Relaxed surfaces of SnS2 (P63mc)

Miller indices refer to the conventional cell with roughly a = 3.7 Å, c = 12.3 Å. A slab's termination, or an adsorbate's site, needn't be the most stable one. Unless it was free, the lattice is the bulk crystal's, which may come from another functional.

A (0001) slab (4 S and 2 Sn atoms), relaxed in r2SCAN+rVV10 with the first 2 atoms held:
6
Lattice="3.6611 0 0 -1.8305 3.1706 0 0 0 23.1289" pbc="T T F"
S 0 0 10.104
S 0 2.114 13.025
S 1.831 1.057 7.177
Sn 0 2.114 8.639
Sn 1.831 1.057 14.489
S 0 0 15.953

A (0001) slab (8 S and 4 Sn atoms), relaxed in r2SCAN+rVV10 with the first 6 atoms held:
12
Lattice="3.6611 0 0 -1.8305 3.1706 0 0 0 34.899" pbc="T T F"
S 0 2.114 13.025
Sn 1.831 1.057 14.506
S 0 0 15.989
S 1.831 1.057 18.91
Sn 0 2.114 20.391
S 0 0 21.874
S 1.831 1.057 7.059
Sn 0 2.114 8.521
S 0 0 9.984
S 0 2.114 24.915
Sn 1.831 1.057 26.378
S 0 0 27.842
